Relaxed structures from a DFT study of these cases, among others:
- the reaction Al(OCH3)* + F* + CH3OH(g) → Al(OCH3)2* + HF(g) at a top Al atom (originally bonded to 3 O and 3 F) on fluorinated α-Al2O3(0001), with 15.3 F per nm²
- the reaction Al(OCH3)2* + F* → Al vacancy + AlF(OCH3)2(g) at a top Al atom (originally bonded to 3 O and 3 F) on fluorinated α-Al2O3(0001), with 15.3 F per nm²
- the reaction Al* + 3 F* → Al vacancy + AlF3(g) at a top Al atom (originally bonded to 3 O and 3 F) on fluorinated α-Al2O3(0001), with 15.3 F per nm²
- the reaction Al* + 3 F* + 2 CH3OH(g) → Al vacancy + AlF(OCH3)2(g) + 2 HF(g) at a top Al atom (originally bonded to 3 O and 3 F) on fluorinated α-Al2O3(0001), with 15.3 F per nm²
- gaseous AlF(OCH3)2
- the reaction Al(OCH3)* + F* + Si(CH3)3(OCH3)(g) → Al(OCH3)2* + SiF(CH3)3(g) at a top Al atom (originally bonded to 3 O and 3 F) on fluorinated α-Al2O3(0001), with 15.3 F per nm²
- the reaction Al* + 3 F* + 2 Si(CH3)3(OCH3)(g) → Al vacancy + AlF(OCH3)2(g) + 2 SiF(CH3)3(g) at a top Al atom (originally bonded to 3 O and 3 F) on fluorinated α-Al2O3(0001), with 15.3 F per nm²
- a top Al atom (originally bonded to 3 O and 3 F) carrying 1 OCH3 (the surface has 1 F fewer) on fluorinated α-Al2O3(0001), with 15.3 F per nm²

They can include metastable forms and reference structures, such as a clean host or a free molecule. Learned potentials proposed many of the starting structures, and made any amorphous part.

A slab (42 Al, 2 C, 40 F, 6 H and 44 O atoms), relaxed in r2SCAN+rVV10 with the first 28 atoms held:
134
Lattice="12.5758 0 0 -6.2879 10.891 0 0 0 25" pbc="T T F"
F 10.91 0.639 6
F 1.387 1.123 6.001
F 3.873 1.349 6.001
F 6.419 2.195 6.001
F 9.472 2.679 6
F -0.618 2.905 6
F 1.928 3.751 6
F 4.981 4.235 6
F 7.466 4.461 6
F -2.563 5.307 6
F 0.489 5.791 6
F 2.975 6.017 6
F 5.521 6.863 6
F -4.002 7.347 6
F -1.516 7.573 6
F 1.03 8.419 6.001
F 4.082 8.903 6
F 6.568 9.129 6
F -3.462 9.975 6
F -0.409 10.459 6
F 2.077 10.684 6
Al 5.391 1.038 6.824
Al 0.899 2.593 6.824
Al 8.984 4.149 6.824
Al 4.492 5.705 6.824
Al 0.001 7.261 6.824
Al -4.491 8.817 6.824
Al 3.594 10.373 6.824
Al 2.693 0.518 7.154
Al 10.781 2.073 7.154
Al 6.29 3.63 7.153
Al 1.797 5.186 7.151
Al -2.695 6.742 7.151
Al 5.392 8.301 7.155
Al 0.9 9.854 7.152
O 4.28 0.077 8.066
O 6.78 0.556 8.067
O 9.607 0.924 8.068
O -0.211 1.633 8.07
O 2.287 2.112 8.063
O 5.114 2.479 8.066
O 7.874 3.185 8.068
O 10.369 3.668 8.064
O 0.623 4.037 8.062
O 3.382 4.742 8.063
O 5.88 5.222 8.067
O 8.704 5.591 8.065
O -1.11 6.301 8.062
O 1.388 6.782 8.061
O 4.217 7.146 8.063
O 6.974 7.855 8.066
O -3.104 8.334 8.065
O -0.278 8.704 8.065
O 2.483 9.413 8.064
O 4.982 9.893 8.073
O -4.77 10.257 8.068
Al 0.003 0.002 8.903
Al 8.091 1.553 8.881
Al 3.591 3.11 8.875
Al -0.897 4.668 8.87
Al 7.186 6.224 8.879
Al 2.699 7.782 8.87
Al -1.8 9.334 8.877
Al 5.391 1.036 9.423
Al 0.89 2.588 9.429
Al 8.986 4.143 9.426
Al 4.494 5.706 9.424
Al -0.001 7.266 9.419
Al -4.5 8.819 9.429
Al 3.607 10.372 9.437
O 8.368 0.11 10.249
O 1.118 0.954 10.235
O 3.869 1.669 10.24
O 6.697 2.035 10.243
O -0.628 3.242 10.234
O 2.2 3.591 10.241
O 4.702 4.072 10.242
O 7.464 4.772 10.242
O -2.29 5.163 10.231
O 0.213 5.636 10.232
O 2.962 6.328 10.225
O 5.802 6.701 10.244
O 8.296 7.185 10.243
O -1.52 7.896 10.239
O 1.304 8.264 10.239
O 3.803 8.727 10.236
O -3.182 9.816 10.238
O -0.681 10.297 10.242
O 11.194 0.493 10.256
O 9.202 2.515 10.253
O 6.559 9.445 10.254
Al 1.794 5.187 11.145
Al 2.691 0.516 11.151
Al 10.8 2.08 11.198
Al 6.284 3.624 11.16
Al -2.698 6.75 11.155
Al 5.391 8.294 11.189
Al 0.902 9.852 11.16
Al 8.085 1.558 11.473
Al 3.589 3.11 11.468
Al -0.908 4.686 11.452
Al 7.191 6.205 11.47
Al 2.692 7.769 11.454
Al -1.794 9.339 11.47
Al 6.277 10.887 11.519
F 7.063 0.395 12.315
F 9.577 1.261 12.348
F 2.564 1.956 12.314
F 5.099 2.795 12.312
F 7.588 3.018 12.317
F -1.959 3.564 12.309
F 0.604 4.374 12.303
F 3.095 4.574 12.31
F 6.159 5.055 12.313
F 8.71 5.903 12.306
F -1.38 6.153 12.301
F 1.659 6.622 12.3
F 4.192 7.376 12.282
F 6.708 7.641 12.341
F -2.825 8.187 12.31
F -0.28 9.023 12.312
F 2.216 9.23 12.317
F -4.742 10.562 12.314
F -2.272 10.81 12.305
O -0.451 1.51 12.362
O 5.246 9.697 12.375
C -0.268 1.831 13.745
H 0.187 2.813 13.836
C 5.057 9.627 13.791
H 4.574 8.689 14.049
H 4.421 10.454 14.103
H 0.398 1.096 14.196
H 11.346 1.823 14.259
H 6.022 9.677 14.3

A slab (42 Al, 2 C, 40 F, 6 H and 44 O atoms), relaxed in r2SCAN+rVV10 with the first 28 atoms held:
134
Lattice="12.5758 0 0 -6.2879 10.891 0 0 0 25" pbc="T T F"
F 10.91 0.639 6
F 1.387 1.123 6.001
F 3.873 1.349 6.001
F 6.419 2.195 6.001
F 9.472 2.679 6
F -0.618 2.905 6
F 1.928 3.751 6
F 4.981 4.235 6
F 7.466 4.461 6
F -2.563 5.307 6
F 0.489 5.791 6
F 2.975 6.017 6
F 5.521 6.863 6
F -4.002 7.347 6
F -1.516 7.573 6
F 1.03 8.419 6.001
F 4.082 8.903 6
F 6.568 9.129 6
F -3.462 9.975 6
F -0.409 10.459 6
F 2.077 10.684 6
Al 5.391 1.038 6.824
Al 0.899 2.593 6.824
Al 8.984 4.149 6.824
Al 4.492 5.705 6.824
Al 0.001 7.261 6.824
Al -4.491 8.817 6.824
Al 3.594 10.373 6.824
Al 2.693 0.518 7.155
Al 10.782 2.073 7.153
Al 6.289 3.631 7.152
Al 1.798 5.185 7.151
Al -2.694 6.743 7.152
Al 5.391 8.3 7.154
Al 0.899 9.854 7.15
O 4.28 0.079 8.063
O 6.779 0.557 8.064
O 9.605 0.924 8.063
O -0.209 1.632 8.068
O 2.287 2.111 8.066
O 5.115 2.481 8.066
O 7.873 3.189 8.066
O 10.371 3.668 8.065
O 0.624 4.035 8.065
O 3.384 4.742 8.064
O 5.882 5.226 8.068
O 8.706 5.593 8.067
O -1.11 6.298 8.065
O 1.387 6.778 8.062
O 4.216 7.145 8.064
O 6.974 7.858 8.068
O -3.104 8.334 8.064
O -0.278 8.702 8.061
O 2.482 9.411 8.062
O 4.981 9.891 8.07
O -4.77 10.259 8.073
Al -0.002 0.002 8.904
Al 8.089 1.554 8.875
Al 3.594 3.11 8.879
Al -0.895 4.665 8.877
Al 7.187 6.229 8.88
Al 2.696 7.78 8.869
Al -1.799 9.336 8.871
Al 5.389 1.038 9.423
Al 0.902 2.584 9.428
Al 8.984 4.149 9.422
Al 4.496 5.71 9.426
Al -0.002 7.257 9.419
Al -4.497 8.827 9.437
Al 3.603 10.367 9.43
O 8.367 0.109 10.24
O 11.192 0.491 10.235
O 3.873 1.674 10.243
O 6.699 2.035 10.242
O 9.197 2.516 10.24
O -0.621 3.227 10.238
O 2.207 3.592 10.243
O 4.712 4.077 10.242
O 7.467 4.781 10.244
O -2.288 5.152 10.241
O 0.211 5.626 10.239
O 2.963 6.326 10.23
O 8.298 7.191 10.248
O -1.519 7.888 10.239
O 1.302 8.257 10.232
O 3.796 8.725 10.234
O -3.171 9.82 10.238
O -0.672 10.291 10.225
O 1.116 0.958 10.254
O 5.798 6.711 10.253
O 6.554 9.447 10.256
Al 0.9 9.85 11.145
Al 2.698 0.522 11.187
Al 10.783 2.072 11.151
Al 6.297 3.63 11.16
Al 1.792 5.179 11.154
Al -2.694 6.745 11.159
Al 5.376 8.311 11.197
Al 8.088 1.552 11.468
Al 3.608 3.125 11.469
Al -0.902 4.667 11.47
Al 7.186 6.222 11.473
Al 2.686 7.761 11.452
Al -1.786 9.338 11.455
Al -6.279 10.883 11.522
F 7.067 0.392 12.31
F 9.6 1.243 12.314
F -0.489 1.503 12.314
F 2.606 1.99 12.341
F 5.12 2.806 12.312
F 7.607 3.018 12.312
F -1.937 3.518 12.304
F 0.611 4.352 12.311
F 3.11 4.592 12.306
F 6.17 5.061 12.317
F 8.703 5.918 12.314
F -1.384 6.136 12.311
F 1.651 6.62 12.301
F 4.183 7.41 12.307
F 6.698 7.664 12.347
F -2.812 8.194 12.317
F -0.276 9.015 12.3
F 2.201 9.226 12.304
F -2.196 10.832 12.284
O 5.203 9.744 12.362
O -4.732 10.59 12.377
C 4.849 9.732 13.748
C -4.567 10.455 13.791
H 3.799 9.478 13.856
H -4.714 9.411 14.068
H -3.564 10.765 14.073
H 5.009 10.727 14.162
H 1.003 0.197 14.313
H 5.459 9.004 14.284

A molecule (1 Al, 2 C, 1 F, 6 H and 2 O atoms), relaxed in r2SCAN+rVV10:
12
pbc="F F F"
Al -0.424 -0.387 -0.857
F -1.085 -0.373 -2.358
O -0.258 -1.851 -0.07
C 0.256 -2.197 1.198
H 0.559 -1.319 1.777
H -0.505 -2.74 1.764
H 1.124 -2.849 1.078
O 0.071 1.037 -0.132
C 0.063 2.391 -0.527
H -0.539 2.975 0.173
H 1.082 2.785 -0.512
H -0.346 2.528 -1.533

A molecule (1 Al, 2 C, 1 F, 6 H and 2 O atoms), relaxed in r2SCAN+rVV10:
12
pbc="F F F"
Al -1.426 -0.638 0.029
F -2.921 -1.302 0.065
O -1.081 0.526 1.179
C -0.009 1.386 1.478
H 0.674 0.917 2.192
H 0.563 1.664 0.586
H -0.398 2.301 1.93
O -0.378 -1.182 -1.154
C 0.968 -0.958 -1.498
H 1.469 -1.917 -1.651
H 1.027 -0.39 -2.431
H 1.514 -0.407 -0.725

A molecule (2 Al, 4 C, 2 F, 12 H and 4 O atoms), relaxed in r2SCAN+rVV10:
24
pbc="F F F"
Al -0.244 1.283 0.413
F -0.907 1.564 1.901
O 0.097 2.616 -0.558
C 0.177 3.996 -0.3
H -0.426 4.545 -1.029
H -0.182 4.253 0.702
H 1.212 4.34 -0.393
O -1.022 0.01 -0.619
C -1.878 0.213 -1.754
H -1.518 -0.387 -2.588
H -2.894 -0.082 -1.492
H -1.854 1.266 -2.034
Al 0.243 -1.283 -0.411
F 0.909 -1.565 -1.898
O 1.021 -0.011 0.621
C 1.881 -0.213 1.754
H 2.89 0.105 1.497
H 1.508 0.369 2.596
H 1.876 -1.269 2.019
O -0.1 -2.616 0.559
C -0.18 -3.996 0.3
H -1.223 -4.328 0.311
H 0.357 -4.55 1.075
H 0.254 -4.262 -0.671

A molecule (2 Al, 4 C, 2 F, 12 H and 4 O atoms), relaxed in r2SCAN+rVV10:
24
pbc="F F F"
Al -0.482 0.203 1.61
F -0.323 0.746 3.156
O -0.067 1.444 0.343
C -0.915 2.395 -0.311
H -0.603 2.503 -1.35
H -1.947 2.042 -0.28
H -0.84 3.356 0.196
O -1.892 -0.655 1.27
C -2.296 -1.395 0.148
H -2.96 -2.205 0.461
H -1.449 -1.844 -0.387
H -2.848 -0.768 -0.563
Al 1.513 0.733 -0.211
F 2.865 1.531 0.286
O 1.471 0.302 -1.84
C 0.479 -0.305 -2.626
H -0.534 -0.125 -2.241
H 0.524 0.089 -3.645
H 0.627 -1.389 -2.677
O 1.081 -0.532 1.029
C 1.981 -1.37 1.771
H 1.406 -2.121 2.31
H 2.657 -1.867 1.077
H 2.553 -0.767 2.475
